Relaxed structures: InAs/In0.1875Al0.5625Ga0.25As0.375Sb0.625 on InP(001)

Each layer is strained to the substrate's lattice, and an alloy is one quasirandom cell.

A superlattice of the two layers (Al13As31Ga6In29Sb17), relaxed in r2SCAN:
96
Lattice="8.3226 0 0 0 8.3226 0 0 0 37.4602" pbc="T T T"
In 0.019 0.077 0.85
In 0.011 4.082 0.77
In 4.149 0.06 0.912
In 4.153 4.09 0.887
As 6.263 0.024 2.42
As 2.048 4.113 2.414
As 6.276 4.135 2.388
As 2.064 0.044 2.457
In 2.069 2.091 4.048
In 6.251 2.088 4.005
In 2.064 6.228 3.951
In 6.263 6.232 3.952
As 0.002 6.238 5.548
As 4.163 6.238 5.508
As 4.172 2.084 5.569
As 8.309 2.081 5.595
In 4.164 4.178 7.11
In 8.321 4.173 7.137
In 4.163 8.305 7.109
In 8.321 8.309 7.135
As 2.091 4.167 8.686
As 6.233 4.167 8.686
As 2.089 8.318 8.691
As 6.234 8.316 8.692
In 2.086 2.085 10.255
In 6.237 2.085 10.251
In 2.091 6.238 10.262
In 6.233 6.237 10.257
As 4.164 2.089 11.83
As 8.321 2.1 11.817
As 4.166 6.238 11.836
As 8.319 6.222 11.807
In 8.312 8.314 13.343
In 4.172 0.003 13.39
In 4.168 4.163 13.413
In 8.317 4.17 13.413
As 6.263 0 14.944
As 2.061 8.304 14.907
As 2.082 4.181 14.976
As 6.241 4.17 14.999
In 2.056 2.049 16.466
In 6.268 2.06 16.536
In 2.076 6.277 16.537
In 6.246 6.272 16.551
As 4.13 1.979 18.028
As 0.036 2.072 18.114
As 0.006 6.257 18.144
As 4.154 6.35 18.117
Al 0.041 4.154 19.442
Ga 0.013 0.012 19.499
Ga 4.136 0.047 19.523
In 4.111 4.123 19.51
Sb 2.058 0.022 21.131
Sb 6.251 0.111 21.052
Sb 6.352 4.026 21.068
Sb 1.96 4.159 21.223
In 6.26 6.221 22.665
Al 1.958 2.066 22.796
Al 6.35 2.084 22.796
Al 2.048 6.274 22.75
Sb 4.153 2.098 24.271
As 8.315 2.101 24.282
Sb 0.042 6.236 24.421
Sb 4.108 6.211 24.357
Ga 4.225 0.013 25.836
Al 8.237 0.156 25.767
Al 0.011 4.017 25.858
Al 4.136 4.132 25.948
As 6.258 0.114 27.202
As 6.256 4.042 27.223
Sb 2.051 0.017 27.295
As 2.054 4.129 27.313
Ga 6.19 2.066 28.699
In 6.347 6.25 28.672
Al 2.17 2.165 28.776
Al 1.97 6.142 28.76
As 4.185 2.033 30.139
Sb 8.321 2.096 30.243
As 0.079 6.223 30.313
Sb 4.098 6.304 30.274
Ga 4.142 0.158 31.719
Ga 0.047 8.249 31.718
In 4.176 4.02 31.818
Al 0.017 4.251 31.761
Sb 6.263 0.108 33.245
Sb 2.084 0.058 33.354
Sb 6.371 4.062 33.436
Sb 1.985 4.133 33.481
Al 2.101 6.285 34.946
In 6.177 6.302 34.974
Al 6.412 2.026 35.057
Al 1.939 2.058 35.081
Sb 4.184 2.061 36.471
As 0.005 2.04 36.573
Sb 0.073 6.28 36.58
Sb 4.043 6.248 36.666
